Relaxed structures from a DFT study of these cases:
- Al on In's site with added H near the interface of amorphous Al2O3 on amorphous In3GaZn2O8
- Al on In's site near the interface of amorphous Al2O3 on amorphous In3GaZn2O8

They can include metastable forms and reference structures, such as a clean host or a free molecule. Learned potentials proposed many of the starting structures, and made any amorphous part.

A periodic cell (Al52Ga10HIn30O158Zn20, charge +1), relaxed in r2SCAN:
271
Lattice="11 0 0 0 11 0 0 0 26.1985" pbc="T T T"
O 0.326 10.037 0.225
O 7.52 9.44 0.272
In 8.238 3.497 0.384
In 2.532 3.694 0.657
O 5.524 7.127 0.65
Zn 6.917 0.216 0.803
Zn 3.585 0.286 0.773
O 9.208 5.161 1.028
Ga 5.705 5.231 1.062
In 3.446 7.415 1.121
In 9.377 9.069 1.106
O 5.938 3.168 1.167
O 1.293 7.691 1.184
O 3.822 5.179 1.431
In 0.081 5.977 1.46
Zn 0.03 2.353 1.643
O 9.158 2.215 1.705
O 3.256 9.634 1.766
O 3.272 1.99 1.923
Zn 1.312 9.668 1.98
O 1.014 3.91 2.319
O 5.855 0.087 2.435
O 9.432 7.457 2.453
O 0.849 0.721 2.6
O 8.858 10.483 2.6
Zn 8.419 5.718 2.708
In 5.304 2.086 2.806
O 6.492 5.597 2.787
O 3.921 7.206 3.197
Zn 4.084 5.16 3.423
Ga 2.325 1.482 3.476
Zn 8.852 2.725 3.514
Ga 10.318 0.028 3.573
In 4.269 9.424 3.59
O 0.554 6.443 3.665
O 0.232 9.371 3.68
O 7.14 1.968 3.934
O 9.406 4.506 4.042
In 7.271 10.671 4.134
O 4.657 3.496 4.238
Ga 10.184 7.678 4.167
O 6.145 8.908 4.218
O 3.597 0.376 4.283
Zn 2.305 7.08 4.342
In 0.596 4.369 4.368
O 10.016 1.501 4.587
In 6.372 6.877 4.584
O 1.762 2.507 4.914
O 2.59 5.243 4.888
O 8.505 7.118 5.065
O 2.991 8.678 5.25
Zn 1.188 9.357 5.409
In 6.357 2.855 5.642
O 8.894 10.127 5.565
O 6.765 4.979 5.713
O 6.395 0.47 5.989
O 10.882 7.965 5.96
Zn 4.356 0.473 6.051
In 3.213 3.745 6.069
In 8.875 5.064 6.051
O 5.181 6.99 6.338
In 9.156 1.038 6.449
O 10.998 4.666 6.428
Zn 1.286 1.467 6.562
O 4.583 2.346 6.662
O 8.191 2.982 6.746
O 1.298 10.588 6.817
In 8.906 8.431 6.91
Zn 0.409 6.477 7.236
In 3.926 8.313 7.21
Zn 5.784 5.497 7.35
O 10.697 1.751 7.562
O 9.36 6.451 7.672
O 4.316 10.355 7.666
O 2.174 2.827 7.753
O 1.876 7.9 7.936
In 6.451 10.781 8.031
O 7.232 8.802 8.143
O 4.122 4.746 8.205
Ga 1.001 9.562 8.281
O 8.385 0.571 8.365
In 0.199 3.522 8.42
H 2.239 5.018 8.502
In 4.08 2.59 8.746
In 7.802 2.822 8.846
O 1.363 5.311 8.841
O 10.237 9.215 8.834
O 6.012 1.756 8.86
O 6.829 4.868 8.909
Zn 8.566 5.737 9.274
O 4.46 8.112 9.372
O 9.454 3.993 9.56
Zn 2.195 7.138 9.694
O 1.746 10.033 9.867
In 3.859 10.134 9.918
In 9.49 0.201 10.066
In 5.004 5.205 10.137
In 6.619 8.343 10.123
O 3.409 1.217 10.173
O 5.992 10.406 10.272
O 10.855 1.724 10.377
Ga 10.227 8.168 10.432
O 8.575 7.295 10.465
Zn 1.505 0.856 10.576
O 4.791 3.269 10.742
O 8.062 1.719 10.825
Zn 6.132 1.431 10.852
O 0.632 7.133 10.918
O 3.266 6.241 11.06
O 6.101 6.538 11.254
O 9.882 9.659 11.545
In 9.476 3.004 11.665
Ga 3.6 2.407 11.94
In 1.581 5.51 12.101
O 3.701 9.585 12.051
Zn 7.982 6.367 12.153
O 0.039 4.133 12.341
In 4.502 7.547 12.259
O 2.171 1.274 12.388
O 8.077 4.496 12.493
O 6.258 8.724 12.568
O 5.146 1.392 12.679
O 2.993 3.982 12.771
Zn 5.381 10.434 12.823
O 10.067 1.564 13.3
Ga 9.917 9.026 13.294
O 8.683 7.634 13.476
Ga 0.876 1.448 13.63
In 2.371 9.453 13.621
O 0.576 8.347 13.77
O 3.362 7.491 13.941
O 5.697 3.946 14.132
Al 10.987 4.2 14.111
Ga 5.888 2.109 14.243
Al 7.579 4.221 14.173
O 0.994 5.634 14.166
Zn 3.85 4.517 14.351
O 7.684 2.426 14.457
In 7.109 8.587 14.524
O 6.277 10.544 14.615
O 1.245 10.93 14.589
O 0.977 2.902 14.741
O 9.384 9.976 14.805
O 9.448 4.531 14.896
Al 0.715 7.106 15.028
In 9.147 1.121 15.186
O 7.278 5.705 15.271
O 3.045 9.386 15.666
Al 3.631 7.647 15.82
O 5.207 1.609 15.923
O 4.036 5.784 15.867
Al 8.956 5.944 15.893
O 10.154 7.266 15.877
O 5.604 7.704 15.866
Al 6.112 0.095 16.276
O 2.996 3.551 16.284
Al 5.777 5.865 16.325
O 1.92 6.931 16.264
Al 9.722 8.994 16.301
Al 1.809 10.521 16.273
Al 1.222 2.66 16.511
O 8.022 8.548 16.573
O 10.378 2.084 16.668
Al 2.349 5.212 16.688
O 7.797 0.427 16.756
O 2.051 1.151 16.866
O 0.26 9.721 16.932
Al 4.512 2.899 16.97
O 0.626 4.332 17.045
O 5.731 4.197 17.169
Al 9.762 3.568 17.43
O 5.458 9.866 17.354
O 8.862 5.135 17.459
Al 6.501 8.295 17.453
O 8.02 2.878 17.842
O 6.613 6.434 17.905
O 3.867 7.762 17.852
Al 7.248 4.457 18.083
O 2.568 10.256 18.188
Al 7.891 1.218 18.337
Al 4.073 9.417 18.345
O 2.534 5.314 18.444
O 4.187 2.057 18.457
Al 2.52 1.141 18.709
Al 0.807 9.624 18.672
O 1.401 2.583 18.796
Al 2.7 6.979 18.933
Al 1.09 4.388 19.087
O 6.439 0.608 19.157
O 10.169 3.498 19.205
O 1.309 8.008 19.157
O 6.783 8.568 19.217
O 10.127 9.102 19.273
O 9.308 0.88 19.354
O 0.004 5.761 19.447
O 0.775 0.214 19.562
Al 10.864 1.855 19.55
Al 7.178 6.832 19.659
O 7.468 4.775 19.837
Al 10.638 7.449 19.909
Al 5.054 1.571 19.965
Al 9.4 5.054 19.978
O 8.889 6.828 20.023
O 4.497 9.388 20.138
Al 6.346 10.013 20.285
Al 9.447 10.357 20.268
O 3.329 0.9 20.39
O 3.392 6.802 20.546
O 5.896 6.421 20.849
O 1.803 4.321 20.901
O 5.888 2.867 20.958
O 7.937 10.218 21.071
O 0.41 1.908 21.284
Al 6.098 4.67 21.312
Al 4.783 7.787 21.296
O 5.542 0.398 21.388
Al 0.919 0.194 21.48
Al 3.764 10.513 21.481
O 9.797 4.642 21.65
Al 2.904 5.514 21.64
O 0.115 7.439 21.627
O 2.053 9.835 21.557
O 10.377 10.405 21.746
O 6.12 8.809 21.968
Al 1.339 3.106 22.096
O 4.325 4.592 22.205
Al 6.462 1.715 22.299
Al 1.665 8.159 22.398
Al 0.07 5.764 22.543
O 3.584 8.256 22.6
O 8.129 2.28 22.7
Al 7.516 9.572 22.657
O 7.142 4.856 22.828
O 1.847 6.304 22.813
O 2.731 2.412 23.005
Al 8.777 4.079 22.989
O 3.95 10.912 23.297
O 0.982 0.416 23.444
O 0.607 4.046 23.35
Al 10.401 9.976 23.44
Al 4.101 3.414 23.519
O 8.928 8.881 23.478
O 7 0.07 23.59
O 5.546 2.398 23.691
O 9.779 5.884 23.788
Al 2.619 0.858 23.889
O 0.7 8.794 23.875
O 4.942 6.398 24.121
Al 6.498 5.737 24.249
Al 4.081 7.871 24.23
Al 8.472 1.443 24.258
Al 9.186 7.366 24.44
Al 5.372 10.769 24.356
O 9.79 0.293 24.58
O 9.305 3.345 24.612
O 5.325 9.067 24.836
O 7.492 7.09 24.864
Al 0.034 3.821 24.98
O 3.958 3.368 25.306
Al 0.496 0.574 25.367
O 2.757 8.012 25.372
O 2.318 0.591 25.566
Al 5.638 2.567 25.599
O 6.548 4.572 25.586
Al 0.963 8.38 25.642
O 7.412 1.762 25.662
O 5.146 0.737 25.834
O 10.205 7.752 25.821
O 0.426 2.299 25.879
Al 6.487 8.182 25.851
O 0.976 4.915 26.005

A periodic cell (Al52Ga10HIn30O158Zn20, charge +1), relaxed in r2SCAN:
271
Lattice="11 0 0 0 11 0 0 0 26.1985" pbc="T T T"
O 0.34 10.064 0.228
O 7.559 9.462 0.277
In 8.257 3.496 0.398
O 5.554 7.157 0.646
Zn 3.607 0.294 0.747
In 2.559 3.723 0.657
Zn 6.93 0.239 0.761
O 9.222 5.18 0.988
Ga 5.742 5.262 1.05
In 3.47 7.438 1.103
In 9.419 9.107 1.109
O 5.987 3.183 1.165
O 1.319 7.734 1.174
O 3.866 5.2 1.432
In 0.085 6.027 1.397
Zn 0.066 2.292 1.639
O 9.189 2.19 1.688
O 3.286 9.661 1.757
O 3.333 1.988 1.898
Zn 1.339 9.686 2.007
O 1.044 3.877 2.254
O 5.921 0.079 2.422
O 9.479 7.475 2.438
O 0.882 0.689 2.642
Zn 8.478 5.702 2.7
O 8.953 10.476 2.657
In 5.362 2.082 2.797
O 6.538 5.629 2.777
O 3.956 7.256 3.165
Ga 2.401 1.448 3.433
Zn 4.184 5.189 3.423
Zn 8.939 2.677 3.512
O 0.61 6.444 3.596
In 4.329 9.417 3.562
Ga 10.376 10.973 3.714
O 0.341 9.351 3.768
O 7.209 1.951 3.923
O 9.452 4.48 3.981
Ga 10.276 7.683 4.143
In 7.333 10.67 4.114
O 4.755 3.507 4.232
O 3.699 0.374 4.259
In 0.671 4.375 4.272
Zn 2.338 7.088 4.293
O 6.189 8.925 4.281
In 6.517 6.879 4.584
O 10.11 1.508 4.676
O 1.853 2.531 4.817
O 2.673 5.247 4.808
O 8.629 7.107 5.062
O 3.005 8.662 5.251
O 9.031 10.123 5.533
In 6.412 2.858 5.622
Zn 1.229 9.368 5.607
O 6.918 4.945 5.698
Zn 4.434 0.479 6.032
O 6.573 0.525 6.026
In 9.006 4.967 6.04
O 10.987 7.918 5.977
In 3.239 3.777 6.063
O 5.246 6.852 6.242
Zn 1.23 1.529 6.348
O 0.099 4.613 6.287
In 9.093 1.012 6.481
O 4.615 2.337 6.641
O 8.241 2.944 6.8
In 9.045 8.378 6.892
O 1.538 10.661 6.916
Zn 0.451 6.334 7.079
In 4.019 8.223 7.059
Zn 5.915 5.425 7.329
O 4.465 10.258 7.536
O 10.787 1.395 7.618
O 2.118 2.804 7.654
O 9.475 6.348 7.693
O 2.229 6.85 7.813
H 2.786 6.039 7.922
O 7.259 8.72 7.914
In 6.529 10.74 8.026
O 4.156 4.733 8.067
O 8.389 0.611 8.488
Ga 0.572 10.566 8.49
In 3.967 2.537 8.694
O 10.162 9.282 8.744
O 5.934 1.702 8.948
In 7.75 2.762 8.882
O 6.875 4.806 8.944
In 0.423 2.833 9.05
O 4.464 8 9.155
Zn 8.741 5.517 9.276
O 1.861 9.583 9.625
O 9.523 3.692 9.682
Zn 2.166 7.597 9.731
In 4.013 10.056 9.714
In 6.601 8.111 9.808
O 0.166 0.759 10.028
O 3.327 1.008 9.981
In 4.795 5.239 10.044
Ga 10.14 8.115 10.239
O 6.131 10.152 10.164
In 9.178 0.11 10.354
O 1.772 3.699 10.359
O 8.52 7.181 10.356
O 0.468 6.92 10.527
O 4.576 3.279 10.694
Zn 1.799 0.155 10.935
Zn 5.867 1.622 10.913
O 7.924 1.696 10.96
O 3.138 6.375 10.967
O 5.981 6.537 11.135
O 9.805 9.492 11.522
Ga 2.963 2.835 11.575
In 1.365 5.355 11.774
O 3.604 9.599 11.938
In 9.088 3.033 11.991
Zn 7.813 6.478 12.123
In 4.409 7.521 12.234
O 2.1 1.382 12.348
O 10.802 4.006 12.389
O 7.84 4.616 12.572
O 5.255 1.25 12.678
O 6.137 8.6 12.709
O 2.874 4.196 12.806
Zn 5.447 10.37 12.785
O 9.994 1.369 13.203
Ga 9.875 8.968 13.307
O 8.625 7.606 13.497
Ga 0.797 1.461 13.607
O 0.585 8.407 13.715
In 2.429 9.466 13.671
O 0.853 5.72 13.944
O 3.381 7.555 13.988
Al 10.928 4.272 14.117
Ga 5.868 2.056 14.193
O 5.631 3.899 14.241
O 7.7 2.45 14.347
Al 7.454 4.272 14.267
Zn 3.804 4.526 14.364
In 7.057 8.542 14.589
O 1.296 10.981 14.571
O 0.891 2.922 14.702
O 6.321 10.517 14.66
O 9.387 9.958 14.814
O 9.387 4.552 14.937
Al 0.706 7.113 14.928
In 9.1 1.094 15.18
O 7.223 5.74 15.342
O 3.028 9.407 15.722
O 10.161 7.285 15.832
O 5.229 1.609 15.921
O 4.013 5.796 15.902
Al 8.928 5.993 15.916
Al 3.604 7.656 15.853
O 5.574 7.715 15.952
O 1.879 6.901 16.192
Al 6.113 0.094 16.296
O 2.973 3.554 16.258
Al 9.728 8.991 16.308
Al 1.79 10.555 16.281
Al 5.729 5.889 16.404
Al 1.189 2.676 16.468
O 10.344 2.1 16.634
O 8.036 8.511 16.611
Al 2.333 5.218 16.694
O 7.8 0.435 16.774
O 2.014 1.182 16.874
Al 4.508 2.905 16.945
O 0.251 9.749 16.937
O 0.608 4.339 17.014
O 5.706 4.214 17.217
Al 9.749 3.599 17.405
O 5.458 9.878 17.392
O 8.855 5.178 17.485
Al 6.505 8.31 17.495
O 8.009 2.91 17.824
O 3.808 7.781 17.86
O 6.592 6.444 17.964
Al 7.239 4.487 18.108
O 2.554 10.296 18.205
Al 7.888 1.255 18.341
Al 4.048 9.435 18.348
O 4.175 2.071 18.442
O 2.508 5.332 18.445
Al 2.511 1.176 18.711
Al 0.797 9.653 18.679
O 1.393 2.61 18.82
Al 2.673 6.991 18.958
Al 1.078 4.403 19.105
O 6.437 0.642 19.156
O 10.162 3.524 19.189
O 1.294 8.035 19.166
O 6.79 8.588 19.247
O 10.115 9.125 19.276
O 9.299 0.917 19.362
O 0.003 5.786 19.449
O 0.753 0.238 19.574
Al 10.856 1.885 19.561
Al 7.179 6.854 19.695
O 7.474 4.787 19.862
Al 10.63 7.474 19.92
Al 5.046 1.598 19.959
Al 9.4 5.074 19.977
O 8.89 6.848 20.047
O 4.491 9.406 20.138
Al 6.343 10.043 20.289
Al 9.446 10.389 20.268
O 3.322 0.931 20.393
O 3.391 6.818 20.554
O 1.804 4.348 20.911
O 5.895 6.439 20.872
O 5.884 2.887 20.959
O 7.936 10.25 21.071
O 0.402 1.935 21.294
Al 6.103 4.685 21.323
Al 4.785 7.812 21.298
O 5.537 0.419 21.381
Al 0.916 0.218 21.483
Al 3.761 10.538 21.475
O 9.814 4.66 21.645
O 0.121 7.46 21.634
O 2.052 9.858 21.555
Al 2.91 5.534 21.657
O 10.374 10.427 21.749
O 6.121 8.834 21.971
Al 1.344 3.125 22.101
O 4.33 4.613 22.215
Al 6.474 1.729 22.293
Al 1.671 8.183 22.402
Al 0.08 5.781 22.544
O 3.589 8.281 22.6
O 8.14 2.309 22.687
Al 7.522 9.593 22.655
O 7.153 4.877 22.832
O 1.852 6.33 22.823
O 2.739 2.433 23.006
Al 8.791 4.109 22.988
O 3.957 10.93 23.291
O 0.99 0.444 23.437
O 0.617 4.068 23.352
Al 10.4 9.993 23.439
Al 4.111 3.429 23.521
O 8.932 8.897 23.48
O 7.007 0.096 23.573
O 5.558 2.415 23.686
O 9.779 5.895 23.783
Al 2.628 0.877 23.881
O 0.71 8.826 23.876
O 4.958 6.429 24.12
Al 8.507 1.49 24.248
Al 6.511 5.761 24.249
Al 4.104 7.904 24.225
Al 5.385 10.796 24.341
Al 9.202 7.382 24.441
O 9.8 0.314 24.575
O 9.322 3.352 24.605
O 5.352 9.096 24.835
O 7.51 7.109 24.867
Al 0.051 3.835 24.982
O 3.977 3.387 25.307
Al 0.509 0.591 25.354
O 2.779 8.048 25.363
O 2.33 0.599 25.555
O 7.432 1.783 25.646
Al 5.662 2.596 25.592
O 6.561 4.588 25.579
Al 0.988 8.419 25.638
O 5.168 0.76 25.823
O 10.233 7.763 25.819
O 0.446 2.311 25.87
Al 6.517 8.212 25.85
O 1.002 4.946 25.982

A periodic cell (Al52Ga10HIn30O158Zn20, charge +1), relaxed in r2SCAN:
271
Lattice="11 0 0 0 11 0 0 0 26.1985" pbc="T T T"
O 0.323 10.063 0.207
O 7.531 9.464 0.25
In 8.254 3.509 0.367
In 2.537 3.752 0.632
O 5.557 7.151 0.645
Zn 6.916 0.222 0.811
Zn 3.581 0.323 0.753
O 9.186 5.187 1.034
Ga 5.726 5.256 1.043
In 3.472 7.455 1.099
In 9.385 9.108 1.085
O 5.954 3.189 1.163
O 1.317 7.731 1.166
O 3.844 5.221 1.407
In 0.054 6.048 1.402
Zn 0.038 2.423 1.603
O 9.173 2.228 1.698
O 3.263 9.682 1.753
O 3.288 2.027 1.901
Zn 1.322 9.689 1.954
O 1.019 3.974 2.268
O 9.417 7.498 2.434
O 5.857 0.079 2.454
O 0.842 0.767 2.532
O 8.843 10.509 2.589
Zn 8.415 5.739 2.725
In 5.32 2.092 2.791
O 6.473 5.62 2.803
O 3.94 7.28 3.167
Ga 2.322 1.486 3.419
Zn 4.165 5.224 3.389
Ga 10.321 0.092 3.503
Zn 8.867 2.735 3.509
O 0.559 6.53 3.623
O 0.238 9.44 3.649
In 4.298 9.466 3.566
O 7.152 1.981 3.924
O 9.406 4.514 4.021
Ga 10.181 7.744 4.14
O 4.701 3.519 4.207
In 7.283 10.692 4.163
O 3.588 0.41 4.277
In 0.615 4.459 4.294
Zn 2.314 7.127 4.287
O 6.138 8.932 4.295
O 10.023 1.503 4.596
In 6.407 6.895 4.617
O 1.721 2.513 4.83
O 2.655 5.279 4.782
O 8.532 7.138 5.052
O 2.962 8.723 5.228
Zn 1.187 9.483 5.378
In 6.392 2.898 5.629
O 8.854 10.156 5.606
O 6.837 5.013 5.754
In 3.197 3.682 5.878
O 10.854 8.1 5.926
Zn 4.373 0.521 6.039
O 6.384 0.512 5.99
In 8.968 5.016 6.072
O 0.105 4.848 6.295
O 5.134 6.924 6.336
In 9.203 1.047 6.481
Zn 1.233 1.566 6.55
O 4.617 2.427 6.659
O 8.191 2.969 6.764
In 8.889 8.418 6.896
O 1.246 10.639 6.876
Zn 0.405 6.565 7.064
In 3.898 8.314 7.147
Zn 5.947 5.606 7.421
O 10.683 1.938 7.549
O 2.196 2.947 7.638
O 4.317 10.349 7.612
O 9.367 6.427 7.679
O 1.829 7.732 7.889
In 6.454 10.761 8.003
O 7.184 8.741 8.079
Ga 0.962 9.445 8.219
O 4.162 4.832 8.339
O 8.385 0.551 8.375
H 3.248 5.146 8.354
In 3.99 2.534 8.706
O 10.205 9.15 8.796
O 5.961 1.728 8.893
In 7.806 2.752 8.861
O 6.803 4.824 8.968
In 0.405 3.04 9.095
Zn 8.658 5.603 9.282
O 4.386 8.11 9.292
O 9.457 3.853 9.684
Zn 2.37 7.531 9.865
O 1.815 9.65 9.854
In 3.948 10.152 9.891
O 3.187 1.095 9.975
In 6.605 8.251 10.056
In 9.307 0.061 10.155
O 6.071 10.312 10.202
O 1.898 3.741 10.343
In 5.012 5.1 10.341
O 10.849 1.385 10.404
O 8.558 7.205 10.433
Ga 10.219 8.045 10.353
O 0.607 6.908 10.616
Zn 1.451 0.409 10.686
O 4.661 3.144 10.729
Zn 6.01 1.494 10.909
O 7.987 1.646 10.859
O 3.297 6.292 11.086
O 6.106 6.534 11.268
O 9.9 9.522 11.512
Ga 3.009 2.696 11.566
In 9.277 2.917 11.845
In 1.49 5.306 11.841
O 3.721 9.566 12.021
Zn 7.981 6.357 12.169
O 2.087 1.264 12.327
In 4.513 7.531 12.33
O 10.879 4.015 12.385
O 7.955 4.489 12.54
O 6.28 8.67 12.61
O 5.282 1.262 12.688
O 2.942 4.054 12.819
Zn 5.473 10.391 12.855
O 10.009 1.397 13.297
Ga 9.932 8.989 13.301
O 8.709 7.588 13.489
Ga 0.825 1.434 13.616
O 0.626 8.382 13.716
In 2.444 9.488 13.66
O 0.945 5.666 14.002
O 3.402 7.554 14.009
Al 10.968 4.237 14.117
Ga 5.877 2.087 14.196
O 5.68 3.93 14.195
Al 7.538 4.222 14.246
Zn 3.828 4.476 14.382
O 7.691 2.422 14.458
In 7.135 8.526 14.564
O 1.29 10.954 14.596
O 0.93 2.895 14.719
O 6.326 10.455 14.681
O 9.396 9.931 14.817
O 9.434 4.531 14.94
Al 0.751 7.093 14.935
In 9.122 1.083 15.214
O 7.273 5.721 15.31
O 3.058 9.404 15.724
O 10.203 7.258 15.836
O 5.229 1.59 15.913
O 4.039 5.782 15.893
Al 8.966 5.971 15.916
Al 3.634 7.652 15.859
O 5.615 7.698 15.919
O 1.912 6.903 16.217
Al 6.121 0.079 16.294
O 2.999 3.542 16.266
Al 9.758 8.961 16.308
Al 1.811 10.535 16.29
Al 5.767 5.865 16.363
Al 1.21 2.657 16.483
O 8.07 8.475 16.612
O 10.373 2.079 16.671
Al 2.362 5.209 16.69
O 7.807 0.406 16.79
O 2.042 1.164 16.883
Al 4.526 2.884 16.95
O 0.271 9.729 16.943
O 0.633 4.324 17.034
O 5.732 4.191 17.191
Al 9.763 3.578 17.415
O 5.478 9.86 17.393
O 8.872 5.155 17.485
Al 6.526 8.29 17.479
O 8.024 2.888 17.836
O 6.608 6.423 17.945
O 3.842 7.766 17.86
Al 7.251 4.468 18.098
O 2.571 10.275 18.215
Al 7.895 1.233 18.349
Al 4.07 9.421 18.347
O 4.19 2.055 18.448
O 2.533 5.317 18.444
Al 2.524 1.157 18.714
Al 0.812 9.634 18.682
O 1.408 2.591 18.825
Al 2.693 6.978 18.946
Al 1.093 4.39 19.087
O 6.445 0.623 19.17
O 10.172 3.507 19.198
O 1.309 8.015 19.165
O 6.801 8.569 19.24
O 10.129 9.107 19.279
O 9.307 0.897 19.369
O 0.014 5.767 19.452
O 0.765 0.222 19.571
Al 10.865 1.867 19.553
Al 7.188 6.835 19.679
O 7.475 4.77 19.856
Al 10.641 7.455 19.913
Al 5.051 1.576 19.961
Al 9.409 5.057 19.975
O 8.898 6.829 20.037
O 4.505 9.393 20.142
Al 6.353 10.022 20.288
Al 9.451 10.367 20.268
O 3.333 0.911 20.398
O 3.404 6.807 20.549
O 1.816 4.334 20.901
O 5.905 6.427 20.865
O 5.881 2.874 20.957
O 7.942 10.232 21.077
O 0.406 1.919 21.292
Al 6.104 4.675 21.31
Al 4.795 7.798 21.293
O 5.543 0.401 21.396
Al 0.919 0.204 21.473
Al 3.767 10.516 21.483
Al 2.916 5.523 21.645
O 0.125 7.445 21.627
O 2.054 9.848 21.559
O 9.799 4.65 21.654
O 10.379 10.412 21.747
O 6.13 8.815 21.978
Al 1.352 3.113 22.086
O 4.335 4.601 22.212
Al 6.458 1.724 22.285
Al 1.672 8.168 22.393
Al 0.087 5.772 22.539
O 3.594 8.278 22.59
O 8.128 2.273 22.69
Al 7.529 9.576 22.66
O 7.15 4.854 22.825
O 1.864 6.322 22.814
O 2.739 2.414 22.998
Al 8.77 4.051 22.966
O 0.629 4.062 23.334
O 3.952 10.919 23.303
O 0.977 0.423 23.445
Al 10.416 9.995 23.44
Al 4.107 3.415 23.513
O 8.944 8.895 23.485
O 7.017 0.077 23.6
O 5.552 2.397 23.69
O 9.831 5.902 23.808
Al 2.616 0.864 23.881
O 0.708 8.805 23.87
O 4.963 6.425 24.118
Al 8.444 1.415 24.246
Al 6.514 5.75 24.236
Al 4.099 7.896 24.215
Al 9.213 7.377 24.436
Al 5.379 10.788 24.356
O 9.788 0.307 24.579
O 9.302 3.373 24.597
O 5.341 9.086 24.83
O 7.516 7.098 24.852
Al 0.026 3.871 24.951
O 3.968 3.387 25.299
Al 0.49 0.612 25.358
O 2.778 8.046 25.358
O 2.31 0.623 25.559
Al 5.647 2.586 25.598
O 6.554 4.584 25.575
Al 0.982 8.407 25.628
O 7.417 1.774 25.663
O 5.155 0.754 25.838
O 0.426 2.344 25.85
O 10.225 7.758 25.831
Al 6.509 8.196 25.83
O 0.972 4.965 25.975
